Relaxed structures: P3121 BeF2(10-10) on Pnma P2O5(100)

3 cells of BeF2(10-10) on 2 of P2O5(100), with [0001] along [010]; the film is strained by +2.5% and −4.0% in the plane and +1.0% along its normal. The learned potential PET-MAD placed the film on the substrate, for up to three pairs of terminations. DFT then relaxed up to 6 Å on each side of the interface, with the rest of the substrate held and the rest of the film rigid, and the same atoms of each slab alone.

The interface (45 Be, 90 F, 80 O and 32 P atoms), relaxed in r2SCAN+rVV10:
247
Lattice="4.8876 0 0 0 14.1895 0 0 0 53.76" pbc="T T F"
O 3.651 6.561 7.097
O 3.651 13.655 7.097
P 3.666 5.934 8.39
P 3.666 13.029 8.39
O 0.006 4.971 8.672
O 2.451 4.96 8.689
O 0.006 12.065 8.672
O 2.451 12.054 8.689
O 3.665 2.228 8.797
O 3.665 9.322 8.797
P 1.223 4.912 9.68
O 3.667 6.874 9.675
P 1.223 12.006 9.68
O 3.667 13.969 9.675
P 3.665 1.339 9.933
P 3.665 8.433 9.933
O 1.217 3.374 10.031
O 1.217 10.468 10.031
O 1.219 5.878 10.754
O 1.219 12.973 10.754
O 0.008 1.429 10.923
O 2.433 1.428 10.922
O 0.008 8.523 10.923
O 2.433 8.523 10.922
P 1.22 2.371 11.241
P 1.22 9.466 11.241
O 3.665 4.155 11.592
O 3.665 11.25 11.592
O 1.221 2.894 12.598
O 1.221 9.989 12.598
P 3.666 4.648 12.96
P 3.666 11.743 12.96
O 2.451 5.58 13.308
O 4.88 5.58 13.308
O 2.451 12.675 13.308
O 4.88 12.675 13.308
O 3.666 1.127 13.391
O 3.666 8.222 13.391
O 3.666 3.616 14.139
O 3.666 10.711 14.139
P 1.222 5.626 14.288
P 1.222 12.721 14.288
P 3.666 2.079 14.472
P 3.666 9.174 14.472
O 1.222 0.068 14.621
O 1.222 7.163 14.621
O 1.222 4.675 15.369
O 1.222 11.77 15.369
O 0.007 2.032 15.452
O 2.437 2.032 15.452
O 0.007 9.127 15.452
O 2.437 9.127 15.452
P 1.222 1.107 15.793
P 1.222 8.202 15.793
O 3.666 6.475 16.121
O 3.666 13.57 16.121
O 1.222 0.62 17.162
O 1.222 7.714 17.162
P 3.666 5.988 17.491
P 3.666 13.082 17.491
O 2.451 5.062 17.831
O 4.88 5.062 17.831
O 2.451 12.157 17.831
O 4.88 12.157 17.831
O 3.666 2.42 17.914
O 3.666 9.515 17.914
O 3.666 7.026 18.662
O 3.666 14.121 18.662
P 1.222 5.016 18.811
P 1.222 12.111 18.811
P 3.666 1.468 18.995
P 3.666 8.563 18.995
O 1.222 3.479 19.144
O 1.222 10.574 19.144
O 1.222 5.967 19.892
O 1.222 13.062 19.892
O 0.007 1.515 19.975
O 2.437 1.515 19.975
O 0.007 8.61 19.975
O 2.437 8.61 19.975
P 1.222 2.443 20.318
P 1.222 9.541 20.33
O 3.643 4.131 20.578
O 3.686 11.376 20.848
O 1.218 2.938 21.687
O 1.224 10.016 21.705
P 3.646 4.644 21.941
O 4.843 5.622 22.225
P 3.667 11.83 22.229
O 2.434 5.588 22.268
O 3.706 1.133 22.506
O 3.658 8.273 22.502
O 2.441 12.738 22.595
O 4.884 12.732 22.644
O 3.666 3.653 23.144
P 1.18 5.643 23.221
O 3.624 10.732 23.373
O 1.21 7.216 23.511
P 3.738 2.126 23.556
P 3.66 9.191 23.616
P 1.24 12.722 23.634
O 1.258 0.043 24.065
O 1.126 4.75 24.344
O 0.118 2.165 24.475
O 2.557 2.099 24.587
O 0.022 9.107 24.589
O 1.255 11.676 24.624
O 2.48 8.993 24.665
P 1.201 8.1 24.804
P 1.301 1.286 25.01
F 3.546 13.841 25.843
O 1.122 7.353 26.047
O 1.251 1.081 26.444
F 2.467 4.324 26.602
F 4.552 3.016 27.098
F 3.793 7.991 27.132
F 1.92 10.107 27.098
F 0.362 12.567 27.111
Be 3.97 13.539 27.27
F 4.534 5.578 27.411
Be 0.137 6.996 27.393
Be 3.626 4.254 27.473
F 4.361 10.33 27.472
Be 0.764 11.151 27.629
Be 0.397 1.814 27.684
Be 3.206 9.373 27.708
F 4.344 0.663 28.074
F 2.947 12.881 28.317
F 1.107 7.286 28.566
F 1.395 2.242 28.749
F 3.259 4.003 28.996
F 1.116 11.411 29.085
F 2.916 9.02 29.161
Be 2.027 12.571 29.562
Be 2.072 3.29 29.667
Be 1.83 8.053 29.726
F 1.051 4.355 30.148
F 1.181 13.764 30.109
F 0.736 8.949 30.279
F 2.534 7.206 30.813
F 2.747 11.958 30.775
F 2.573 2.483 30.893
F 4.863 1.539 31.265
F 4.823 6.302 31.311
Be 0.569 0.121 31.442
F 0.027 11.034 31.444
Be 0.503 4.859 31.495
Be 0.406 9.572 31.635
Be 3.764 2.464 31.868
Be 3.701 7.221 31.87
Be 3.793 11.971 31.897
F 4.295 3.907 32.026
F 4.322 13.407 31.999
F 4.171 8.666 32.182
F 1.636 0.125 32.554
F 1.636 4.854 32.554
F 1.636 9.584 32.554
F 3.268 1.926 33.231
F 3.268 6.655 33.231
F 3.268 11.385 33.231
Be 2.122 1.011 33.717
Be 2.122 5.741 33.717
Be 2.122 10.471 33.717
F 0.986 1.939 34.202
F 0.986 6.669 34.202
F 0.986 11.399 34.202
F 2.6 0.127 34.883
F 2.6 4.856 34.883
F 2.6 9.586 34.883
F 4.856 3.925 35.353
F 4.856 8.655 35.353
F 4.856 13.385 35.353
Be 0.486 2.488 35.551
Be 0.486 7.218 35.551
Be 0.486 11.948 35.551
Be 3.753 0.122 35.915
Be 3.753 4.852 35.915
Be 3.753 9.581 35.915
F 4.265 1.564 36.107
F 4.265 6.294 36.107
F 4.265 11.023 36.107
F 1.636 2.49 36.588
F 1.636 7.219 36.588
F 1.636 11.949 36.588
F 3.268 4.291 37.264
F 3.268 9.02 37.264
F 3.268 13.75 37.264
Be 2.122 3.376 37.75
Be 2.122 8.106 37.75
Be 2.122 12.836 37.75
F 0.986 4.304 38.235
F 0.986 9.034 38.235
F 0.986 13.764 38.235
F 2.6 2.491 38.917
F 2.6 7.221 38.917
F 2.6 11.951 38.917
F 4.856 1.56 39.386
F 4.856 6.29 39.386
F 4.856 11.02 39.386
Be 0.486 0.123 39.585
Be 0.486 4.853 39.585
Be 0.486 9.583 39.585
Be 3.753 2.487 39.948
Be 3.753 7.216 39.948
Be 3.753 11.946 39.948
F 4.265 3.929 40.14
F 4.265 8.659 40.14
F 4.265 13.388 40.14
F 1.636 0.125 40.621
F 1.636 4.854 40.621
F 1.636 9.584 40.621
F 3.255 1.939 41.303
F 3.255 6.669 41.303
F 3.255 11.398 41.303
Be 2.139 0.988 41.79
Be 2.139 5.718 41.79
Be 2.139 10.448 41.79
F 0.983 1.867 42.337
F 0.983 6.596 42.337
F 0.983 11.326 42.337
F 2.669 0.062 42.908
F 2.669 4.792 42.908
F 2.669 9.522 42.908
F 4.863 3.819 43.606
F 4.863 8.549 43.606
F 4.863 13.279 43.606
Be 0.494 2.369 43.705
Be 0.494 7.099 43.705
Be 0.494 11.829 43.705
Be 3.728 0.046 44.041
Be 3.728 4.776 44.041
Be 3.728 9.506 44.041
F 4.287 1.455 44.256
F 4.287 6.185 44.256
F 4.287 10.915 44.256
F 1.688 2.375 44.703
F 1.688 7.105 44.703
F 1.688 11.835 44.703
F 3.053 4.339 45.36
F 3.053 9.069 45.36
F 3.053 13.799 45.36
Be 1.853 3.507 45.713
Be 1.853 8.237 45.713
Be 1.853 12.966 45.713
F 0.851 3.824 46.636
F 0.851 8.554 46.636
F 0.851 13.283 46.636

The strained slab of P3121 BeF2(10-10) alone (45 Be and 90 F atoms), relaxed in r2SCAN+rVV10:
135
Lattice="4.8876 0 0 0 14.1895 0 0 0 33.6" pbc="T T F"
F 2.767 13.322 6.817
F 2.245 4.496 7.035
F 2.295 10.216 7.149
F 0.222 12.305 7.052
F 4.401 3.038 7.154
F 3.921 7.93 7.215
Be 3.995 13.31 7.571
F 4.774 0.557 7.652
Be 3.498 4.245 7.695
Be 1.031 11.152 7.668
Be 0.27 1.955 7.819
F 4.471 5.514 7.787
Be 4.843 6.924 7.833
Be 3.444 9.403 7.804
F 4.8 10.073 7.904
F 1.168 7.282 8.646
F 1.308 2.302 8.836
F 1.504 11.64 9.033
F 3.596 13.074 9.144
F 3.31 3.82 9.222
F 3.005 8.943 9.23
Be 1.907 8.062 9.838
Be 2.265 12.695 9.834
Be 2.046 3.238 9.86
F 1.09 4.355 10.331
F 1.323 13.879 10.274
F 0.831 8.943 10.426
F 2.563 7.177 10.94
F 2.501 2.406 11.084
F 2.549 11.941 11.159
F 4.818 1.498 11.419
F 4.812 6.262 11.485
F 4.817 10.964 11.518
Be 0.603 0.099 11.585
Be 0.502 4.829 11.677
Be 0.428 9.553 11.773
Be 3.731 2.417 12.033
Be 3.698 7.192 12.041
Be 3.763 11.933 12.071
F 4.372 13.341 12.098
F 4.282 3.862 12.155
F 4.199 8.623 12.309
F 1.626 0.126 12.747
F 1.626 4.856 12.747
F 1.626 9.586 12.747
F 3.259 1.927 13.424
F 3.259 6.657 13.424
F 3.259 11.387 13.424
Be 2.113 1.013 13.909
Be 2.113 5.743 13.909
Be 2.113 10.472 13.909
F 0.977 1.941 14.395
F 0.977 6.67 14.395
F 0.977 11.4 14.395
F 2.591 0.128 15.076
F 2.591 4.858 15.076
F 2.591 9.588 15.076
F 4.847 3.927 15.546
F 4.847 8.656 15.546
F 4.847 13.386 15.546
Be 0.476 2.489 15.744
Be 0.476 7.219 15.744
Be 0.476 11.949 15.744
Be 3.743 0.123 16.108
Be 3.743 4.853 16.108
Be 3.743 9.583 16.108
F 4.255 1.565 16.3
F 4.255 6.295 16.3
F 4.255 11.025 16.3
F 1.626 2.491 16.78
F 1.626 7.221 16.78
F 1.626 11.951 16.78
F 3.259 4.292 17.457
F 3.259 9.022 17.457
F 3.259 13.752 17.457
Be 2.113 3.378 17.943
Be 2.113 8.108 17.943
Be 2.113 12.837 17.943
F 0.977 4.306 18.428
F 0.977 9.035 18.428
F 0.977 13.765 18.428
F 2.591 2.493 19.11
F 2.591 7.223 19.11
F 2.591 11.953 19.11
F 4.847 1.562 19.579
F 4.847 6.291 19.579
F 4.847 11.021 19.579
Be 0.476 0.124 19.777
Be 0.476 4.854 19.777
Be 0.476 9.584 19.777
Be 3.743 2.488 20.141
Be 3.743 7.218 20.141
Be 3.743 11.948 20.141
F 4.255 3.93 20.333
F 4.255 8.66 20.333
F 4.255 13.39 20.333
F 1.626 0.126 20.814
F 1.626 4.856 20.814
F 1.626 9.586 20.814
F 3.245 1.94 21.496
F 3.245 6.67 21.496
F 3.245 11.4 21.496
Be 2.13 0.99 21.983
Be 2.13 5.72 21.983
Be 2.13 10.45 21.983
F 0.974 1.868 22.53
F 0.974 6.598 22.53
F 0.974 11.328 22.53
F 2.66 0.064 23.101
F 2.66 4.794 23.101
F 2.66 9.523 23.101
F 4.853 3.821 23.798
F 4.853 8.55 23.798
F 4.853 13.28 23.798
Be 0.484 2.37 23.898
Be 0.484 7.1 23.898
Be 0.484 11.83 23.898
Be 3.718 0.047 24.234
Be 3.718 4.777 24.234
Be 3.718 9.507 24.234
F 4.277 1.457 24.449
F 4.277 6.187 24.449
F 4.277 10.917 24.449
F 1.679 2.376 24.896
F 1.679 7.106 24.896
F 1.679 11.836 24.896
F 3.044 4.34 25.553
F 3.044 9.07 25.553
F 3.044 13.8 25.553
Be 1.844 3.508 25.906
Be 1.844 8.238 25.906
Be 1.844 12.968 25.906
F 0.841 3.825 26.829
F 0.841 8.555 26.829
F 0.841 13.285 26.829

The interface (45 Be, 90 F, 80 O and 32 P atoms), relaxed in r2SCAN+rVV10:
247
Lattice="4.8876 0 0 0 14.1895 0 0 0 51.84" pbc="T T F"
O 3.651 6.561 6.521
O 3.651 13.655 6.521
P 3.666 5.934 7.815
P 3.666 13.029 7.815
O 0.006 4.971 8.097
O 2.451 4.96 8.113
O 0.006 12.065 8.097
O 2.451 12.054 8.113
O 3.665 2.228 8.221
O 3.665 9.322 8.221
P 1.223 4.912 9.104
O 3.667 6.874 9.099
P 1.223 12.006 9.104
O 3.667 13.969 9.099
P 3.665 1.339 9.357
P 3.665 8.433 9.357
O 1.217 3.374 9.455
O 1.217 10.468 9.455
O 1.219 5.878 10.178
O 1.219 12.973 10.178
O 0.008 1.429 10.348
O 2.433 1.428 10.347
O 0.008 8.523 10.348
O 2.433 8.523 10.347
P 1.22 2.371 10.665
P 1.22 9.466 10.665
O 3.665 4.155 11.016
O 3.665 11.25 11.016
O 1.221 2.894 12.022
O 1.221 9.989 12.022
P 3.666 4.648 12.384
P 3.666 11.743 12.384
O 2.451 5.58 12.732
O 4.88 5.58 12.732
O 2.451 12.675 12.732
O 4.88 12.675 12.732
O 3.666 1.127 12.815
O 3.666 8.222 12.815
O 3.666 3.616 13.563
O 3.666 10.711 13.563
P 1.222 5.626 13.712
P 1.222 12.721 13.712
P 3.666 2.079 13.896
P 3.666 9.174 13.896
O 1.222 0.068 14.045
O 1.222 7.163 14.045
O 1.222 4.675 14.794
O 1.222 11.77 14.794
O 0.007 2.032 14.877
O 2.437 2.032 14.877
O 0.007 9.127 14.877
O 2.437 9.127 14.877
P 1.222 1.107 15.217
P 1.222 8.202 15.217
O 3.666 6.475 15.545
O 3.666 13.57 15.545
O 1.222 0.62 16.587
O 1.222 7.714 16.587
P 3.666 5.988 16.915
P 3.666 13.082 16.915
O 3.666 2.42 17.338
O 2.451 5.062 17.255
O 4.88 5.062 17.255
O 3.666 9.515 17.338
O 2.451 12.157 17.255
O 4.88 12.157 17.255
O 3.666 7.026 18.086
O 3.666 14.121 18.086
P 1.222 5.016 18.235
P 1.222 12.111 18.235
P 3.666 1.468 18.42
P 3.666 8.563 18.42
O 1.222 3.479 18.569
O 1.222 10.574 18.569
O 1.222 5.967 19.317
O 1.222 13.062 19.317
O 0.007 1.515 19.4
O 2.437 1.515 19.4
O 0.007 8.61 19.4
O 2.437 8.61 19.4
P 1.222 9.538 19.737
P 1.222 2.446 19.759
O 3.647 11.328 19.951
O 3.649 4.199 20.311
O 1.221 2.915 21.134
O 1.224 10.04 21.104
P 3.655 11.832 21.317
O 4.87 12.762 21.645
P 3.679 4.652 21.692
O 2.439 12.748 21.682
O 3.685 8.256 21.885
O 3.663 1.16 22.017
O 0.032 5.557 22.023
O 2.476 5.595 22.08
O 3.694 10.801 22.481
P 1.197 12.761 22.653
O 3.708 3.596 22.864
P 3.638 9.291 22.89
O 1.189 0.12 22.988
P 1.228 5.699 23.045
P 3.643 2.053 23.152
O 1.172 7.279 23.224
O 1.163 11.826 23.747
O 2.353 9.378 23.783
O 4.814 9.314 23.95
O 2.361 1.984 24.083
O 4.816 1.856 24.215
O 1.222 4.868 24.223
P 1.183 8.453 24.249
P 1.2 0.95 24.306
F 3.443 13.37 24.794
F 3.588 7.243 24.944
O 1.29 0.205 25.561
F 3.645 3.828 25.552
O 1.323 8.168 25.677
Be 2.624 13.428 26.042
Be 2.866 7.697 26.172
Be 2.771 3.68 26.641
F 2.056 12.145 26.77
F 1.728 2.609 26.873
F 3.494 8.877 27.004
F 2.461 6.581 27.128
F 3.374 14.186 27.223
F 0.733 10.134 27.667
F 0.576 5.249 27.939
F 3.118 4.263 27.978
Be 1.279 11.548 27.985
F 0.772 0.581 28.084
Be 4.551 9.112 28.132
Be 1.363 6.564 28.211
Be 1.276 1.999 28.262
F 0.021 12.418 28.283
Be 4.425 13.876 28.321
F 0.369 7.738 28.351
Be 4.496 4.323 28.681
F 0.142 2.893 28.785
F 2.398 1.965 29.307
F 2.161 11.449 29.287
F 2.192 6.554 29.496
F 3.9 9.647 29.472
F 3.907 0.025 29.745
F 4.173 4.894 30.047
Be 2.833 10.466 30.302
Be 2.859 0.954 30.391
Be 2.884 5.628 30.479
F 1.727 0.033 30.899
F 1.84 4.593 30.901
F 1.795 9.457 30.89
F 3.394 1.786 31.58
F 3.394 6.516 31.58
F 3.394 11.245 31.58
F 0.762 2.717 32.049
F 0.762 7.447 32.049
F 0.762 12.177 32.049
Be 1.279 4.154 32.248
Be 1.279 8.884 32.248
Be 1.279 13.614 32.248
Be 4.546 1.791 32.611
Be 4.546 6.52 32.611
Be 4.546 11.25 32.611
F 0.17 0.349 32.803
F 0.17 5.078 32.803
F 0.17 9.808 32.803
F 2.429 4.153 33.284
F 2.429 8.882 33.284
F 2.429 13.612 33.284
F 4.061 2.352 33.961
F 4.061 7.081 33.961
F 4.061 11.811 33.961
Be 2.915 3.266 34.446
Be 2.915 7.996 34.446
Be 2.915 12.725 34.446
F 1.779 2.338 34.931
F 1.779 7.068 34.931
F 1.779 11.798 34.931
F 3.394 4.151 35.613
F 3.394 8.88 35.613
F 3.394 13.61 35.613
F 0.762 0.352 36.083
F 0.762 5.082 36.083
F 0.762 9.812 36.083
Be 1.279 1.789 36.281
Be 1.279 6.519 36.281
Be 1.279 11.249 36.281
Be 4.546 4.156 36.644
Be 4.546 8.885 36.644
Be 4.546 13.615 36.644
F 0.17 2.714 36.837
F 0.17 7.443 36.837
F 0.17 12.173 36.837
F 2.429 1.788 37.317
F 2.429 6.518 37.317
F 2.429 11.247 37.317
F 4.061 4.716 37.994
F 4.061 9.446 37.994
F 4.061 14.176 37.994
Be 2.915 0.901 38.479
Be 2.915 5.631 38.479
Be 2.915 10.361 38.479
F 1.779 4.703 38.964
F 1.779 9.433 38.964
F 1.779 14.163 38.964
F 3.394 1.786 39.646
F 3.394 6.516 39.646
F 3.394 11.245 39.646
F 0.762 2.717 40.116
F 0.762 7.447 40.116
F 0.762 12.177 40.116
Be 1.308 4.151 40.316
Be 1.308 8.881 40.316
Be 1.308 13.611 40.316
Be 4.542 1.783 40.678
Be 4.542 6.512 40.678
Be 4.542 11.242 40.678
F 0.215 0.357 40.892
F 0.215 5.087 40.892
F 0.215 9.817 40.892
F 2.497 4.172 41.31
F 2.497 8.902 41.31
F 2.497 13.631 41.31
F 3.984 2.277 42.028
F 3.984 7.007 42.028
F 3.984 11.737 42.028
Be 2.96 3.317 42.512
Be 2.96 8.047 42.512
Be 2.96 12.777 42.512
F 1.709 2.713 43.145
F 1.709 7.443 43.145
F 1.709 12.173 43.145
F 3.654 4.233 43.572
F 3.654 8.963 43.572
F 3.654 13.693 43.572
F 0.452 1.095 44.528
Be 4.751 4.49 44.537
F 0.452 5.824 44.528
Be 4.751 9.22 44.537
F 0.452 10.554 44.528
Be 4.751 13.95 44.537
Be 1.505 2.251 44.659
Be 1.505 6.98 44.659
Be 1.505 11.71 44.659
F 2.751 1.916 45.307
F 0.611 3.443 45.265
F 2.751 6.646 45.307
F 0.611 8.173 45.265
F 2.751 11.376 45.307
F 0.611 12.903 45.265

The strained slab of P3121 BeF2(10-10) alone (45 Be and 90 F atoms), relaxed in r2SCAN+rVV10:
135
Lattice="4.8876 0 0 0 14.1895 0 0 0 33.6" pbc="T T F"
F 4.021 12.4 7.084
F 4.241 7.318 7.325
F 4.272 2.561 7.372
Be 3.203 7.787 8.134
Be 3.075 12.675 8.07
Be 3.215 3.031 8.158
F 1.946 2.293 8.472
F 1.938 7.053 8.474
F 1.896 11.818 8.46
F 3.375 4.213 9.114
F 3.382 8.972 9.085
F 3.315 13.725 9.156
F 0.743 0.405 9.601
F 0.767 5.145 9.603
F 0.775 9.879 9.592
Be 1.294 1.825 9.784
Be 1.294 6.573 9.784
Be 1.287 11.313 9.782
Be 4.55 4.232 10.135
Be 4.546 8.973 10.119
Be 4.517 13.693 10.14
F 0.123 12.23 10.236
F 0.174 2.779 10.271
F 0.157 7.516 10.256
F 2.388 1.815 10.894
F 2.378 6.569 10.902
F 2.363 11.313 10.903
F 4.053 0.011 11.518
F 4.044 4.755 11.493
F 4.037 9.5 11.474
Be 2.897 0.905 12.028
Be 2.893 5.644 12.022
Be 2.887 10.382 12.018
F 1.772 4.7 12.515
F 1.772 9.432 12.514
F 1.772 14.156 12.517
F 3.395 1.773 13.199
F 3.395 6.503 13.199
F 3.395 11.233 13.199
F 0.763 2.704 13.668
F 0.763 7.434 13.668
F 0.763 12.164 13.668
Be 1.28 4.142 13.866
Be 1.28 8.872 13.866
Be 1.28 13.601 13.866
Be 4.547 1.778 14.23
Be 4.547 6.508 14.23
Be 4.547 11.238 14.23
F 0.171 0.336 14.422
F 0.171 5.066 14.422
F 0.171 9.796 14.422
F 2.43 4.14 14.903
F 2.43 8.87 14.903
F 2.43 13.6 14.903
F 4.062 2.339 15.579
F 4.062 7.069 15.579
F 4.062 11.799 15.579
Be 2.916 3.253 16.065
Be 2.916 7.983 16.065
Be 2.916 12.713 16.065
F 1.78 2.325 16.55
F 1.78 7.055 16.55
F 1.78 11.785 16.55
F 3.395 4.138 17.232
F 3.395 8.868 17.232
F 3.395 13.598 17.232
F 0.763 0.34 17.701
F 0.763 5.069 17.701
F 0.763 9.799 17.701
Be 1.28 1.777 17.9
Be 1.28 6.507 17.9
Be 1.28 11.236 17.9
Be 4.547 4.143 18.263
Be 4.547 8.873 18.263
Be 4.547 13.603 18.263
F 0.171 2.701 18.456
F 0.171 7.431 18.456
F 0.171 12.161 18.456
F 2.43 1.775 18.936
F 2.43 6.505 18.936
F 2.43 11.235 18.936
F 4.062 4.704 19.613
F 4.062 9.434 19.613
F 4.062 14.164 19.613
Be 2.916 0.888 20.098
Be 2.916 5.618 20.098
Be 2.916 10.348 20.098
F 1.78 4.69 20.583
F 1.78 9.42 20.583
F 1.78 14.15 20.583
F 3.395 1.773 21.265
F 3.395 6.503 21.265
F 3.395 11.233 21.265
F 0.763 2.704 21.735
F 0.763 7.434 21.735
F 0.763 12.164 21.735
Be 1.308 4.139 21.934
Be 1.308 8.868 21.934
Be 1.308 13.598 21.934
Be 4.543 1.77 22.296
Be 4.543 6.5 22.296
Be 4.543 11.23 22.296
F 0.216 0.344 22.511
F 0.216 5.074 22.511
F 0.216 9.804 22.511
F 2.498 4.159 22.929
F 2.498 8.889 22.929
F 2.498 13.619 22.929
F 3.985 2.265 23.647
F 3.985 6.995 23.647
F 3.985 11.725 23.647
Be 2.961 3.304 24.131
Be 2.961 8.034 24.131
Be 2.961 12.764 24.131
F 1.71 2.701 24.764
F 1.71 7.431 24.764
F 1.71 12.161 24.764
F 3.655 4.221 25.191
F 3.655 8.951 25.191
F 3.655 13.681 25.191
F 0.453 1.082 26.147
F 0.453 5.812 26.147
F 0.453 10.542 26.147
Be 4.752 4.478 26.156
Be 4.752 9.208 26.156
Be 4.752 13.938 26.156
Be 1.506 2.238 26.278
Be 1.506 6.968 26.278
Be 1.506 11.698 26.278
F 2.752 1.904 26.926
F 0.612 3.431 26.884
F 2.752 6.633 26.926
F 0.612 8.161 26.884
F 2.752 11.363 26.926
F 0.612 12.891 26.884
